Relaxed structures from a DFT study of the reaction Ga (second layer) + Si (top layer) → Ga (top layer) + Si (second layer) (direct exchange between the top two layers; the two bonded atoms swap places directly, with no adatom or vacancy to help) on clean Si(001)-2×1

They can include metastable forms and reference structures, such as a clean host or a free molecule. Learned potentials proposed many of the starting structures, and made any amorphous part.

A slab (GaH32Si111, net moment 1 μB), relaxed in r2SCAN+rVV10 with the first 64 atoms held:
144
Lattice="15.3748 0 0 0 15.3748 0 0 0 22.5" pbc="T T F"
H 1.922 0.789 6
H 5.766 0.789 6
H 9.609 0.789 6
H 13.453 0.789 6
H 1.922 3.055 6
H 5.766 3.055 6
H 9.609 3.055 6
H 13.453 3.055 6
H 1.922 4.633 6
H 5.766 4.633 6
H 9.609 4.633 6
H 13.453 4.633 6
H 1.922 6.899 6
H 5.766 6.899 6
H 9.609 6.899 6
H 13.453 6.899 6
H 1.922 8.476 6
H 5.766 8.476 6
H 9.609 8.476 6
H 13.453 8.476 6
H 1.922 10.742 6
H 5.766 10.742 6
H 9.609 10.742 6
H 13.453 10.742 6
H 1.922 12.32 6
H 5.766 12.32 6
H 9.609 12.32 6
H 13.453 12.32 6
H 1.922 14.586 6
H 5.766 14.586 6
H 9.609 14.586 6
H 13.453 14.586 6
Si 1.922 1.922 6.968
Si 5.766 1.922 6.968
Si 9.609 1.922 6.968
Si 13.453 1.922 6.968
Si 1.922 5.766 6.968
Si 5.766 5.766 6.968
Si 9.609 5.766 6.968
Si 13.453 5.766 6.968
Si 1.922 9.609 6.968
Si 5.766 9.609 6.968
Si 9.609 9.609 6.968
Si 13.453 9.609 6.968
Si 1.922 13.453 6.968
Si 5.766 13.453 6.968
Si 9.609 13.453 6.968
Si 13.453 13.453 6.968
Si 0 1.922 8.327
Si 3.844 1.922 8.327
Si 7.687 1.922 8.327
Si 11.531 1.922 8.327
Si 0 5.766 8.327
Si 3.844 5.766 8.327
Si 7.687 5.766 8.327
Si 11.531 5.766 8.327
Si 0 9.609 8.327
Si 3.844 9.609 8.327
Si 7.687 9.609 8.327
Si 11.531 9.609 8.327
Si 0 13.453 8.327
Si 3.844 13.453 8.327
Si 7.687 13.453 8.327
Si 11.531 13.453 8.327
Si 7.664 0.001 9.679
Si 11.594 0.001 9.679
Si 3.857 3.842 9.679
Si 7.632 3.847 9.686
Si 11.546 3.846 9.686
Si 15.313 3.844 9.677
Si 3.911 7.69 9.68
Si 7.684 7.682 9.702
Si 11.584 7.684 9.697
Si 15.361 7.69 9.682
Si 3.86 11.532 9.684
Si 7.629 11.529 9.687
Si 11.545 11.533 9.688
Si 15.312 11.533 9.68
Si 3.898 15.372 9.673
Si 15.358 15.373 9.68
Si 1.89 3.844 10.937
Si 1.956 7.693 10.937
Si 1.89 11.53 10.94
Si 1.949 15.372 10.938
Si 9.633 15.363 10.931
Si 9.585 3.863 10.957
Si 9.645 7.679 10.997
Si 9.582 11.515 10.955
Si 5.733 3.845 11.127
Si 13.43 3.847 11.132
Si 5.794 7.699 11.141
Si 13.487 7.702 11.135
Si 5.735 11.526 11.139
Si 13.428 11.535 11.135
Si 5.78 15.361 11.123
Si 13.485 15.367 11.133
Si 9.623 1.921 12.244
Si 1.918 1.92 12.26
Si 1.92 5.768 12.258
Si 1.924 9.61 12.271
Si 9.589 9.617 12.316
Si 1.92 13.452 12.266
Si 9.608 13.453 12.267
Si 9.601 5.734 12.357
Si 5.723 1.909 12.513
Si 13.471 1.916 12.526
Si 5.736 5.764 12.528
Si 13.473 5.775 12.529
Si 13.451 9.625 12.548
Si 5.759 13.452 12.543
Si 5.779 9.618 12.56
Si 13.453 13.452 12.55
Si 7.753 1.905 13.735
Si 3.723 1.808 13.802
Si 11.446 1.809 13.762
Si 0.108 2.026 13.798
Si 0.112 5.667 13.791
Si 7.714 5.763 13.818
Si 3.726 5.878 13.795
Si 11.506 5.964 13.85
Si 3.745 9.5 13.798
Si 11.445 9.508 13.83
Si 0.104 9.723 13.802
Si 7.78 9.726 13.835
Si 0.106 13.344 13.804
Si 7.781 13.335 13.803
Si 3.736 13.558 13.799
Si 11.422 13.553 13.798
Si 2.85 3.846 14.527
Si 10.734 3.894 14.506
Si 0.989 7.696 14.535
Si 2.863 11.526 14.536
Si 10.517 11.526 14.532
Si 8.707 15.322 14.525
Si 0.991 15.372 14.537
Si 8.441 3.824 14.848
Ga 8.709 7.731 14.757
Si 0.626 3.847 15.246
Si 10.928 0.008 15.252
Si 3.213 7.69 15.259
Si 0.64 11.532 15.259
Si 8.297 11.549 15.262
Si 3.215 15.369 15.264
Si 11.079 7.73 15.357

A slab (GaH32Si111, net moment 1 μB), relaxed in r2SCAN+rVV10 with the first 64 atoms held:
144
Lattice="15.3748 0 0 0 15.3748 0 0 0 22.5" pbc="T T F"
H 1.922 0.789 6
H 5.766 0.789 6
H 9.609 0.789 6
H 13.453 0.789 6
H 1.922 3.055 6
H 5.766 3.055 6
H 9.609 3.055 6
H 13.453 3.055 6
H 1.922 4.633 6
H 5.766 4.633 6
H 9.609 4.633 6
H 13.453 4.633 6
H 1.922 6.899 6
H 5.766 6.899 6
H 9.609 6.899 6
H 13.453 6.899 6
H 1.922 8.476 6
H 5.766 8.476 6
H 9.609 8.476 6
H 13.453 8.476 6
H 1.922 10.742 6
H 5.766 10.742 6
H 9.609 10.742 6
H 13.453 10.742 6
H 1.922 12.32 6
H 5.766 12.32 6
H 9.609 12.32 6
H 13.453 12.32 6
H 1.922 14.586 6
H 5.766 14.586 6
H 9.609 14.586 6
H 13.453 14.586 6
Si 1.922 1.922 6.968
Si 5.766 1.922 6.968
Si 9.609 1.922 6.968
Si 13.453 1.922 6.968
Si 1.922 5.766 6.968
Si 5.766 5.766 6.968
Si 9.609 5.766 6.968
Si 13.453 5.766 6.968
Si 1.922 9.609 6.968
Si 5.766 9.609 6.968
Si 9.609 9.609 6.968
Si 13.453 9.609 6.968
Si 1.922 13.453 6.968
Si 5.766 13.453 6.968
Si 9.609 13.453 6.968
Si 13.453 13.453 6.968
Si 0 1.922 8.327
Si 3.844 1.922 8.327
Si 7.687 1.922 8.327
Si 11.531 1.922 8.327
Si 0 5.766 8.327
Si 3.844 5.766 8.327
Si 7.687 5.766 8.327
Si 11.531 5.766 8.327
Si 0 9.609 8.327
Si 3.844 9.609 8.327
Si 7.687 9.609 8.327
Si 11.531 9.609 8.327
Si 0 13.453 8.327
Si 3.844 13.453 8.327
Si 7.687 13.453 8.327
Si 11.531 13.453 8.327
Si 7.676 0.001 9.689
Si 11.585 0.002 9.69
Si 3.865 3.843 9.686
Si 7.641 3.844 9.69
Si 11.551 3.843 9.69
Si 15.313 3.844 9.679
Si 3.899 7.693 9.672
Si 7.676 7.687 9.689
Si 11.585 7.685 9.69
Si 15.357 7.69 9.68
Si 3.859 11.531 9.686
Si 7.619 11.531 9.68
Si 11.546 11.531 9.686
Si 15.311 11.531 9.68
Si 3.9 15.369 9.672
Si 15.357 15.372 9.68
Si 1.893 3.843 10.937
Si 1.95 7.691 10.936
Si 1.889 11.531 10.942
Si 9.572 11.531 10.937
Si 1.951 15.372 10.935
Si 9.635 0.013 10.972
Si 9.592 3.843 10.967
Si 9.635 7.673 10.972
Si 5.749 3.843 11.139
Si 13.434 3.843 11.141
Si 5.782 7.705 11.118
Si 13.484 7.693 11.134
Si 5.736 11.531 11.143
Si 13.427 11.531 11.138
Si 5.782 15.357 11.118
Si 13.484 15.369 11.134
Si 1.922 1.919 12.261
Si 9.638 1.937 12.318
Si 9.639 5.748 12.318
Si 1.922 5.768 12.26
Si 1.925 9.609 12.268
Si 9.608 9.615 12.277
Si 9.608 13.447 12.276
Si 1.925 13.454 12.267
Si 5.737 1.895 12.514
Si 13.466 1.909 12.537
Si 5.736 5.792 12.514
Si 13.467 5.778 12.537
Si 13.46 9.613 12.546
Si 13.459 13.449 12.547
Si 5.767 9.61 12.551
Si 5.768 13.452 12.552
Si 3.733 1.805 13.794
Si 7.728 1.87 13.791
Si 11.468 1.856 13.815
Si 0.11 2.025 13.793
Si 0.111 5.66 13.793
Si 7.728 5.818 13.789
Si 11.469 5.832 13.814
Si 3.732 5.884 13.794
Si 3.74 9.5 13.804
Si 11.436 9.52 13.803
Si 0.11 9.715 13.805
Si 7.788 9.751 13.82
Si 0.11 13.344 13.804
Si 7.79 13.312 13.819
Si 11.434 13.545 13.804
Si 3.74 13.562 13.803
Si 0.996 -0.001 14.535
Si 2.863 3.844 14.52
Si 0.996 7.686 14.536
Si 8.736 7.762 14.511
Si 2.862 11.531 14.536
Si 10.531 11.532 14.546
Si 8.739 15.301 14.512
Ga 8.672 3.844 14.717
Si 11.048 3.844 14.986
Si 10.947 0.002 15.235
Si 0.641 3.842 15.246
Si 10.946 7.686 15.23
Si 3.22 -0.001 15.267
Si 3.22 7.688 15.269
Si 0.639 11.531 15.259
Si 8.304 11.531 15.298
